Relaxed structures: amorphous Nb0.5Si0.5O1.37N0.59 on GaN

The learned potential PET-MAD made the insulator by melting and quenching. DFT then relaxed each cell, the stacks only partly.

A periodic stack with two interfaces, and hydrogen caps where the channel is cut (Ga120H18N146Nb20O60Si20), relaxed in r2SCAN:
384
Lattice="9.5674 5.5237 0 -9.5674 5.5237 0 0 0 46.8245" pbc="T T T"
Ga 1.549 2.754 0.014
Ga -1.63 8.332 0.037
Ga -1.604 2.71 0.085
Ga -6.446 5.534 0.078
Ga 1.526 8.336 0.132
Ga 3.187 5.544 0.204
N 3.157 1.869 0.618
N -1.505 4.578 0.617
N 1.603 4.605 0.646
N 4.771 4.587 0.589
N -4.756 4.697 0.633
N 7.914 4.661 0.645
N -3.201 7.355 0.628
N -0.043 7.35 0.647
N 3.18 7.406 0.602
N 6.283 7.402 0.635
N 0.01 1.814 0.686
N 1.54 10.138 0.735
Ga 0.003 1.829 2.604
Ga 3.185 1.848 2.579
Ga -7.988 4.612 2.637
Ga -4.772 4.619 2.578
Ga -1.579 4.602 2.571
Ga 1.58 4.597 2.608
Ga 4.798 4.593 2.587
Ga 7.97 4.617 2.577
Ga -3.192 7.358 2.574
Ga -0.014 7.354 2.593
Ga 3.196 7.384 2.603
Ga 6.36 7.368 2.58
N 0 0 3.237
N -4.784 2.762 3.237
N -1.595 2.762 3.237
N 1.595 2.762 3.237
N 4.784 2.762 3.237
N -6.378 5.524 3.237
N -3.189 5.524 3.237
N 0 5.524 3.237
N 3.189 5.524 3.237
N 6.378 5.524 3.237
N -1.595 8.286 3.237
N 1.595 8.286 3.237
Ga 0 0 5.194
Ga -4.784 2.762 5.194
Ga -1.595 2.762 5.194
Ga 1.595 2.762 5.194
Ga 4.784 2.762 5.194
Ga -6.378 5.524 5.194
Ga -3.189 5.524 5.194
Ga 0 5.524 5.194
Ga 3.189 5.524 5.194
Ga 6.378 5.524 5.194
Ga -1.595 8.286 5.194
Ga 1.595 8.286 5.194
N -3.189 1.841 5.835
N 0 1.841 5.835
N 3.189 1.841 5.835
N -7.973 4.603 5.835
N -4.784 4.603 5.835
N -1.595 4.603 5.835
N 1.595 4.603 5.835
N 4.784 4.603 5.835
N 7.973 4.603 5.835
N -3.189 7.365 5.835
N 0 7.365 5.835
N 3.189 7.365 5.835
Ga -3.189 1.841 7.792
Ga 0 1.841 7.792
Ga 3.189 1.841 7.792
Ga -7.973 4.603 7.792
Ga -4.784 4.603 7.792
Ga -1.595 4.603 7.792
Ga 1.595 4.603 7.792
Ga 4.784 4.603 7.792
Ga 7.973 4.603 7.792
Ga -3.189 7.365 7.792
Ga 0 7.365 7.792
Ga 3.189 7.365 7.792
N 0 0 8.432
N -4.784 2.762 8.432
N -1.595 2.762 8.432
N 1.595 2.762 8.432
N 4.784 2.762 8.432
N -6.378 5.524 8.432
N -3.189 5.524 8.432
N 0 5.524 8.432
N 3.189 5.524 8.432
N 6.378 5.524 8.432
N -1.595 8.286 8.432
N 1.595 8.286 8.432
Ga 0 0 10.389
Ga -4.784 2.762 10.389
Ga -1.595 2.762 10.389
Ga 1.595 2.762 10.389
Ga 4.784 2.762 10.389
Ga -6.378 5.524 10.389
Ga -3.189 5.524 10.389
Ga 0 5.524 10.389
Ga 3.189 5.524 10.389
Ga 6.378 5.524 10.389
Ga -1.595 8.286 10.389
Ga 1.595 8.286 10.389
N -3.189 1.841 11.029
N 0 1.841 11.029
N 3.189 1.841 11.029
N -7.973 4.603 11.029
N -4.784 4.603 11.029
N -1.595 4.603 11.029
N 1.595 4.603 11.029
N 4.784 4.603 11.029
N 7.973 4.603 11.029
N -3.189 7.365 11.029
N 0 7.365 11.029
N 3.189 7.365 11.029
H -3.189 1.841 12.049
H 0 1.841 12.049
H 3.189 1.841 12.049
H -7.973 4.603 12.049
H -1.595 4.603 12.049
H 4.784 4.603 12.049
H -3.189 7.365 12.049
H 0 7.365 12.049
H 3.189 7.365 12.049
H -3.189 1.841 16.009
H 0 1.841 16.009
H 3.189 1.841 16.009
H -7.973 4.603 16.009
H -1.595 4.603 16.009
H 4.784 4.603 16.009
H -3.189 7.365 16.009
H 0 7.365 16.009
H 3.189 7.365 16.009
N -3.189 1.841 17.029
N 0 1.841 17.029
N 3.189 1.841 17.029
N -7.973 4.603 17.029
N -4.784 4.603 17.029
N -1.595 4.603 17.029
N 1.595 4.603 17.029
N 4.784 4.603 17.029
N 7.973 4.603 17.029
N -3.189 7.365 17.029
N 0 7.365 17.029
N 3.189 7.365 17.029
Ga 0 0 17.669
Ga -4.784 2.762 17.669
Ga -1.595 2.762 17.669
Ga 1.595 2.762 17.669
Ga 4.784 2.762 17.669
Ga -6.378 5.524 17.669
Ga -3.189 5.524 17.669
Ga 0 5.524 17.669
Ga 3.189 5.524 17.669
Ga 6.378 5.524 17.669
Ga -1.595 8.286 17.669
Ga 1.595 8.286 17.669
N 0 0 19.626
N -4.784 2.762 19.626
N -1.595 2.762 19.626
N 1.595 2.762 19.626
N 4.784 2.762 19.626
N -6.378 5.524 19.626
N -3.189 5.524 19.626
N 0 5.524 19.626
N 3.189 5.524 19.626
N 6.378 5.524 19.626
N -1.595 8.286 19.626
N 1.595 8.286 19.626
Ga -3.189 1.841 20.266
Ga 0 1.841 20.266
Ga 3.189 1.841 20.266
Ga -7.973 4.603 20.266
Ga -4.784 4.603 20.266
Ga -1.595 4.603 20.266
Ga 1.595 4.603 20.266
Ga 4.784 4.603 20.266
Ga 7.973 4.603 20.266
Ga -3.189 7.365 20.266
Ga 0 7.365 20.266
Ga 3.189 7.365 20.266
N -3.189 1.841 22.223
N 0 1.841 22.223
N 3.189 1.841 22.223
N -7.973 4.603 22.223
N -4.784 4.603 22.223
N -1.595 4.603 22.223
N 1.595 4.603 22.223
N 4.784 4.603 22.223
N 7.973 4.603 22.223
N -3.189 7.365 22.223
N 0 7.365 22.223
N 3.189 7.365 22.223
Ga 0 0 22.863
Ga -4.784 2.762 22.863
Ga -1.595 2.762 22.863
Ga 1.595 2.762 22.863
Ga 4.784 2.762 22.863
Ga -6.378 5.524 22.863
Ga -3.189 5.524 22.863
Ga 0 5.524 22.863
Ga 3.189 5.524 22.863
Ga 6.378 5.524 22.863
Ga -1.595 8.286 22.863
Ga 1.595 8.286 22.863
N 0 0 24.82
N -4.784 2.762 24.82
N -1.595 2.762 24.82
N 1.595 2.762 24.82
N 4.784 2.762 24.82
N -6.378 5.524 24.82
N -3.189 5.524 24.82
N 0 5.524 24.82
N 3.189 5.524 24.82
N 6.378 5.524 24.82
N -1.595 8.286 24.82
N 1.595 8.286 24.82
Ga -3.193 1.844 25.441
Ga 0.026 1.851 25.436
Ga -7.953 4.591 25.438
Ga 4.787 4.603 25.443
Ga 3.179 1.861 25.479
Ga -4.77 4.601 25.473
Ga -1.594 4.599 25.471
Ga 1.583 4.584 25.469
Ga -3.186 7.371 25.461
Ga 0 7.368 25.536
Ga 3.181 7.359 25.503
Ga -1.605 10.119 25.461
N 0.11 1.822 27.346
N -3.191 1.858 27.362
N 3.201 1.888 27.428
N 1.554 4.55 27.394
N -7.891 4.569 27.365
N -4.735 4.597 27.434
N -1.586 4.562 27.419
N 4.807 4.606 27.362
N -3.172 7.388 27.392
N -1.593 10.112 27.421
N 3.165 7.323 27.497
N -0.004 7.365 27.616
Ga -1.518 2.681 27.947
Ga 0.054 11.012 27.854
Ga 4.802 2.779 28.02
Ga 3.18 5.427 27.997
Ga -6.331 5.547 27.983
Ga 6.374 5.57 28.029
Ga 0.009 5.444 28.094
Ga -3.153 5.559 28.081
Ga 4.789 8.272 28.068
Ga -1.641 8.302 28.164
Ga 1.628 8.334 28.23
Ga 1.639 2.747 28.273
O 2.943 4.5 29.601
N -1.365 2.034 29.706
O -9.253 5.424 29.677
O -5.936 5.931 29.734
N -2.531 5.993 29.82
N 6.155 5.63 29.919
O -4.421 8.429 29.872
O 0.04 4.839 29.954
N 4.822 8.118 29.984
N 1.788 8.724 30.122
O -1.996 8.755 30.155
N 1.486 2.271 30.283
Si 0.002 1.361 30.431
Si 6.119 4.101 30.478
Si -1.435 4.981 30.663
Nb -3.028 1.97 30.759
Nb 3.283 8.004 31.173
O -2.316 3.783 31.252
Nb 2.153 4.528 31.29
Nb -6.4 6.846 31.253
Nb -2.817 7.204 31.357
Nb 0.855 9.935 31.483
N 2.802 6.222 31.57
O -1.182 6.1 31.84
N -0.42 0.508 31.9
O -4.433 6.574 31.886
O 5.973 3.71 32.088
N -7.256 5.433 32.107
N 3.311 3.341 32.316
O 6.524 6.922 32.513
N 0.542 8.463 32.694
O 4.045 8.545 32.798
Si 4.734 3.557 33.303
O 0.693 5.213 33.291
O -2.144 7.543 33.375
Nb -1.299 1.228 33.473
O -0.954 3.081 33.456
Nb -0.276 7.05 33.56
Si -0.324 4.328 34.242
O 4.94 4.871 34.238
O -4.594 7.764 34.211
Si -5.084 3.245 34.351
N -4.196 4.678 34.462
O 0.31 0.995 34.577
O -1.468 5.398 34.641
Nb -3.388 6.261 34.687
O 5.159 7.415 34.968
N 7.438 5.92 35.069
O 3.04 9.011 35.118
Si 5.693 5.876 35.318
O 0.156 7.37 35.425
O 0.487 3.776 35.535
Nb -0.322 0.556 36.273
O -3.389 6.548 36.51
O -8.23 5.364 36.709
Nb 2.695 9.401 36.904
N 5.277 5.566 36.979
Si 0.385 7.166 37.027
O 1.16 5.718 37.295
O -0.532 2.144 37.369
Nb 0.651 3.908 37.415
O -1.162 10.249 37.397
N -5.47 4.971 37.498
O 3.644 7.819 37.52
O 1.137 8.418 37.648
O 4.745 2.828 37.793
O -0.99 6.972 37.889
Si 4.914 6.953 37.906
O -3.315 2.432 37.995
Nb -4.477 6.371 38.139
O 2.005 2.935 38.224
N -0.771 4.356 38.733
Nb 5.042 4.346 38.812
Nb -1.827 2.646 39.06
Si -1.355 5.96 39.108
O -2.962 5.872 39.244
Nb -1.115 10.171 39.257
O 4.773 6.214 39.353
O -5.85 6.702 39.471
Si 2.704 2.4 39.646
O 6.653 3.911 39.654
N -1.067 1.01 39.883
N 0.505 10.063 40.102
N 3.545 3.793 40.201
O -0.666 6.627 40.438
O 1.467 1.806 40.54
O -2.592 3.128 40.657
Si 0.419 0.588 40.768
Si 3.595 3.893 41.904
Si -0.104 6.832 41.934
O 1.487 6.536 42.129
Si -2.533 2.998 42.306
O 0.247 0.353 42.395
O 4.027 2.428 42.422
O 2.049 4.023 42.521
O 4.598 4.998 42.524
O -3.088 4.447 42.725
N -0.87 2.801 42.823
O -0.85 5.623 42.842
N -0.277 8.296 42.798
N 6.291 7.138 42.876
O 7.45 4.607 43.01
N 2.639 9.354 43.045
N -2.948 7.32 43.086
Si -2.433 5.716 43.481
Si -1.862 8.616 43.526
Nb 0.896 9.81 43.529
Nb 0.541 3.894 43.615
Si 5.222 6.061 43.611
Si -4.612 7.365 43.591
O -4.915 5.779 43.7
Nb -1.418 0.889 43.804
Nb 1.958 6.924 43.961
Si -5.83 4.523 44.185
O 3.762 6.46 44.368
N 0.899 5.641 44.865
O 6.144 5.608 44.91
N -0.119 10.884 44.897
O 1.162 2.898 44.999
O -4.946 3.436 44.991
O -4.869 8.18 44.951
O -6.904 5.303 45.145
O -2.342 5.46 45.067
O 1.393 8.333 45.106
O -1.66 8.469 45.094
O -1.631 2.081 45.21
Ga -4.805 2.883 46.739
Ga 0.057 5.559 46.686
Ga -3.087 5.524 46.767
Ga 9.544 5.519 46.766
Ga 6.337 5.571 46.759
Ga -4.789 8.245 46.763

A periodic stack with two interfaces, and hydrogen caps where the channel is cut (Ga120H18N146Nb20O60Si20), relaxed in r2SCAN:
384
Lattice="9.5674 5.5237 0 -9.5674 5.5237 0 0 0 47.1818" pbc="T T T"
Ga -1.664 2.797 0.039
Ga 0.026 5.592 0.045
Ga -1.586 8.343 0.044
Ga 1.577 2.805 0.093
Ga 3.132 5.519 0.102
Ga -6.425 5.56 0.098
Ga -4.775 8.28 0.148
N 3.145 7.399 0.53
N -4.775 4.656 0.592
N -1.615 4.669 0.57
N -3.166 7.388 0.648
N 6.273 7.401 0.609
N -0.021 1.879 0.658
N 3.168 1.881 0.675
N -8.017 4.634 0.671
N 1.575 4.611 0.746
N 4.766 4.629 0.666
N 7.926 4.678 0.66
N 0.012 7.422 0.657
Ga 3.179 7.384 2.544
Ga -0.003 1.838 2.598
Ga 3.182 1.845 2.627
Ga -4.772 4.607 2.559
Ga -1.6 4.619 2.555
Ga 1.59 4.603 2.649
Ga 4.787 4.612 2.612
Ga 7.967 4.617 2.593
Ga -3.175 7.358 2.595
Ga 0.011 7.378 2.585
Ga 6.356 7.367 2.574
Ga 1.581 10.124 2.59
N 0 0 3.237
N -4.784 2.762 3.237
N -1.595 2.762 3.237
N 1.595 2.762 3.237
N 4.784 2.762 3.237
N -6.378 5.524 3.237
N -3.189 5.524 3.237
N 0 5.524 3.237
N 3.189 5.524 3.237
N 6.378 5.524 3.237
N -1.595 8.286 3.237
N 1.595 8.286 3.237
Ga 0 0 5.194
Ga -4.784 2.762 5.194
Ga -1.595 2.762 5.194
Ga 1.595 2.762 5.194
Ga 4.784 2.762 5.194
Ga -6.378 5.524 5.194
Ga -3.189 5.524 5.194
Ga 0 5.524 5.194
Ga 3.189 5.524 5.194
Ga 6.378 5.524 5.194
Ga -1.595 8.286 5.194
Ga 1.595 8.286 5.194
N -3.189 1.841 5.835
N 0 1.841 5.835
N 3.189 1.841 5.835
N -7.973 4.603 5.835
N -4.784 4.603 5.835
N -1.595 4.603 5.835
N 1.595 4.603 5.835
N 4.784 4.603 5.835
N 7.973 4.603 5.835
N -3.189 7.365 5.835
N 0 7.365 5.835
N 3.189 7.365 5.835
Ga -3.189 1.841 7.792
Ga 0 1.841 7.792
Ga 3.189 1.841 7.792
Ga -7.973 4.603 7.792
Ga -4.784 4.603 7.792
Ga -1.595 4.603 7.792
Ga 1.595 4.603 7.792
Ga 4.784 4.603 7.792
Ga 7.973 4.603 7.792
Ga -3.189 7.365 7.792
Ga 0 7.365 7.792
Ga 3.189 7.365 7.792
N 0 0 8.432
N -4.784 2.762 8.432
N -1.595 2.762 8.432
N 1.595 2.762 8.432
N 4.784 2.762 8.432
N -6.378 5.524 8.432
N -3.189 5.524 8.432
N 0 5.524 8.432
N 3.189 5.524 8.432
N 6.378 5.524 8.432
N -1.595 8.286 8.432
N 1.595 8.286 8.432
Ga 0 0 10.389
Ga -4.784 2.762 10.389
Ga -1.595 2.762 10.389
Ga 1.595 2.762 10.389
Ga 4.784 2.762 10.389
Ga -6.378 5.524 10.389
Ga -3.189 5.524 10.389
Ga 0 5.524 10.389
Ga 3.189 5.524 10.389
Ga 6.378 5.524 10.389
Ga -1.595 8.286 10.389
Ga 1.595 8.286 10.389
N -3.189 1.841 11.029
N 0 1.841 11.029
N 3.189 1.841 11.029
N -7.973 4.603 11.029
N -4.784 4.603 11.029
N -1.595 4.603 11.029
N 1.595 4.603 11.029
N 4.784 4.603 11.029
N 7.973 4.603 11.029
N -3.189 7.365 11.029
N 0 7.365 11.029
N 3.189 7.365 11.029
H -3.189 1.841 12.049
H 0 1.841 12.049
H 3.189 1.841 12.049
H -7.973 4.603 12.049
H -1.595 4.603 12.049
H 4.784 4.603 12.049
H -3.189 7.365 12.049
H 0 7.365 12.049
H 3.189 7.365 12.049
H -3.189 1.841 16.009
H 0 1.841 16.009
H 3.189 1.841 16.009
H -7.973 4.603 16.009
H -1.595 4.603 16.009
H 4.784 4.603 16.009
H -3.189 7.365 16.009
H 0 7.365 16.009
H 3.189 7.365 16.009
N -3.189 1.841 17.029
N 0 1.841 17.029
N 3.189 1.841 17.029
N -7.973 4.603 17.029
N -4.784 4.603 17.029
N -1.595 4.603 17.029
N 1.595 4.603 17.029
N 4.784 4.603 17.029
N 7.973 4.603 17.029
N -3.189 7.365 17.029
N 0 7.365 17.029
N 3.189 7.365 17.029
Ga 0 0 17.669
Ga -4.784 2.762 17.669
Ga -1.595 2.762 17.669
Ga 1.595 2.762 17.669
Ga 4.784 2.762 17.669
Ga -6.378 5.524 17.669
Ga -3.189 5.524 17.669
Ga 0 5.524 17.669
Ga 3.189 5.524 17.669
Ga 6.378 5.524 17.669
Ga -1.595 8.286 17.669
Ga 1.595 8.286 17.669
N 0 0 19.626
N -4.784 2.762 19.626
N -1.595 2.762 19.626
N 1.595 2.762 19.626
N 4.784 2.762 19.626
N -6.378 5.524 19.626
N -3.189 5.524 19.626
N 0 5.524 19.626
N 3.189 5.524 19.626
N 6.378 5.524 19.626
N -1.595 8.286 19.626
N 1.595 8.286 19.626
Ga -3.189 1.841 20.266
Ga 0 1.841 20.266
Ga 3.189 1.841 20.266
Ga -7.973 4.603 20.266
Ga -4.784 4.603 20.266
Ga -1.595 4.603 20.266
Ga 1.595 4.603 20.266
Ga 4.784 4.603 20.266
Ga 7.973 4.603 20.266
Ga -3.189 7.365 20.266
Ga 0 7.365 20.266
Ga 3.189 7.365 20.266
N -3.189 1.841 22.223
N 0 1.841 22.223
N 3.189 1.841 22.223
N -7.973 4.603 22.223
N -4.784 4.603 22.223
N -1.595 4.603 22.223
N 1.595 4.603 22.223
N 4.784 4.603 22.223
N 7.973 4.603 22.223
N -3.189 7.365 22.223
N 0 7.365 22.223
N 3.189 7.365 22.223
Ga 0 0 22.863
Ga -4.784 2.762 22.863
Ga -1.595 2.762 22.863
Ga 1.595 2.762 22.863
Ga 4.784 2.762 22.863
Ga -6.378 5.524 22.863
Ga -3.189 5.524 22.863
Ga 0 5.524 22.863
Ga 3.189 5.524 22.863
Ga 6.378 5.524 22.863
Ga -1.595 8.286 22.863
Ga 1.595 8.286 22.863
N 0 0 24.82
N -4.784 2.762 24.82
N -1.595 2.762 24.82
N 1.595 2.762 24.82
N 4.784 2.762 24.82
N -6.378 5.524 24.82
N -3.189 5.524 24.82
N 0 5.524 24.82
N 3.189 5.524 24.82
N 6.378 5.524 24.82
N -1.595 8.286 24.82
N 1.595 8.286 24.82
Ga 0.001 1.857 25.445
Ga -1.602 10.119 25.445
Ga -3.186 1.841 25.462
Ga -7.966 4.601 25.46
Ga -4.79 4.603 25.489
Ga -1.585 4.601 25.479
Ga 1.598 4.599 25.454
Ga 4.79 4.583 25.473
Ga -6.371 7.353 25.467
Ga -3.18 7.366 25.492
Ga 0.004 7.356 25.473
Ga 3.183 7.362 25.454
N 0.007 1.874 27.376
N 4.829 4.503 27.434
N -1.554 4.576 27.438
N 1.636 4.567 27.38
N -6.338 7.288 27.392
N 0.027 7.31 27.417
N 3.183 7.333 27.393
N 6.385 7.341 27.421
N -1.602 10.096 27.383
N 1.584 10.105 27.403
N -4.78 4.565 27.468
N -3.123 7.329 27.481
Ga -0.002 0.015 27.912
Ga 1.632 2.738 28.03
Ga 3.209 5.466 28.007
Ga 6.399 5.489 28.029
Ga 4.77 8.235 28.013
Ga -1.582 2.739 28.08
Ga -3.146 5.462 28.056
Ga 0.066 5.471 28.086
Ga -4.766 8.167 28.086
Ga -1.511 8.275 28.081
Ga 1.6 8.26 28.055
Ga -6.413 5.472 28.162
O -0.452 0.335 29.649
N 1.968 2.494 29.835
O 3.59 5.469 29.779
O -1.842 2.895 29.925
O 0.387 5.299 29.86
O -3.147 5.357 29.922
O 6.278 5.738 29.932
O 4.575 7.926 29.922
O 1.529 8.324 29.881
O -1.162 8.528 29.9
O -4.736 7.529 29.958
N -6.526 5.281 30.063
Si 4.777 6.303 30.422
Si 0.211 8.335 30.809
Si -3.815 6.461 30.858
Nb -6.649 7.12 30.986
Nb 8.28 5.349 31.18
Nb -5.622 3.97 31.278
Si 0.409 5.466 31.447
Nb -1.994 3.22 31.713
O 0.271 7.053 31.797
O 0.063 9.691 31.756
O -4.871 5.766 31.916
O -2.845 7.265 31.865
O 4.673 6.217 32.016
O -0.919 4.72 32.065
O 4.057 3.325 32.193
O 1.698 4.819 32.224
N -1.259 1.446 32.26
N -3.871 3.113 32.287
O 6.956 4.498 32.307
O 2.797 9.049 32.52
O 1.966 2.163 32.663
Si 2.578 3.652 32.918
Nb -3.657 8.638 32.894
Si 5.188 7.215 33.209
Si -1.668 1.418 33.961
O 6.357 6.422 34.031
N 3.925 7.349 34.298
N -1.763 3.057 34.385
O 3.024 4.081 34.421
N -3.338 8.32 34.645
O -0.621 0.428 34.701
Nb 2.513 8.274 34.814
O -6.823 4.757 34.998
N 1.004 7.04 35.123
N -4.132 5.219 35.57
N -1.643 5.917 35.603
Nb -2.498 3.933 35.846
Si -5.779 5.593 35.885
N -5.712 7.331 35.875
Nb -3.238 6.901 36.017
Nb 3.423 3.563 36.224
Si 9.042 5.545 36.267
Nb 0.14 6.044 36.366
O 1.487 4.323 36.5
O 7.523 5.292 36.701
O 0.455 9.856 36.654
O -3.593 2.742 36.79
N 2.992 8.176 36.832
O 0.196 1.311 36.995
O 5.051 4.26 36.959
O -0.917 3.92 37.109
N -6.249 5.394 37.577
Nb 0.614 2.958 37.742
Si 6.401 4.825 37.78
N -0.33 7.3 37.838
Nb 2.006 9.47 37.755
O 2.624 2.736 38.049
N -3.558 6.995 38.033
Nb 4.592 7.453 38.015
O 3.183 6.029 38.506
O 5.902 6.122 38.576
Nb -5.478 6.865 38.618
O -2.459 9.258 38.719
O 0.873 4.846 39.014
Nb -1.668 7.483 39.061
O -5.069 3.042 39.302
N -0.272 2.728 39.508
N 1.688 9.071 39.586
Si 2.299 5.435 39.663
O -1.627 5.52 39.666
Si -0.509 4.417 39.884
N -5.745 6.458 40.355
O 3.034 4.272 40.54
O -9.184 5.669 40.73
O 1.654 6.392 40.769
N -0.82 8.232 40.847
Nb 0.932 9.288 41.2
Nb 0.339 1.863 41.254
O -0.309 4.154 41.486
Si -6.236 6.25 42.005
N 2.169 2.205 42.093
Si 2.901 3.805 42.096
O -7.303 4.991 42.395
Si 1.444 6.502 42.381
Si -1.234 7.839 42.492
O 1.961 8.039 42.532
O -0.852 1.694 42.662
O 4.413 3.771 42.749
Si -0.904 4.924 42.838
N -0.231 6.473 42.817
O -2.491 4.899 42.913
O -2.734 7.465 43.012
N 2.097 5.028 43.074
N -5.078 5.834 43.146
O -0.517 9.211 43.156
Si -3.473 6.055 43.627
O -0.112 4.026 43.923
Nb -6.481 4.229 44.312
Nb -0.343 1.911 44.546
Nb 4.685 4.305 44.573
Si 1.359 4.576 44.663
Si -0.106 9.444 44.765
N 1.489 8.881 45.144
O -5.249 3.177 45.209
N 9.454 5.582 45.224
O -3.211 5.872 45.215
O 5.989 5.374 45.28
N -1.752 2.477 45.403
O 1.381 3.006 45.376
O 3.097 4.938 45.436
O -6.532 5.644 45.451
O 0.725 5.764 45.543
O -4.73 8.282 45.451
O -1.272 8.572 45.461
Ga -3.203 5.598 47.015
Ga 1.546 8.351 47.015
Ga -4.844 2.84 47.052
Ga -0.033 0.044 47.155
Ga 6.351 5.565 47.16
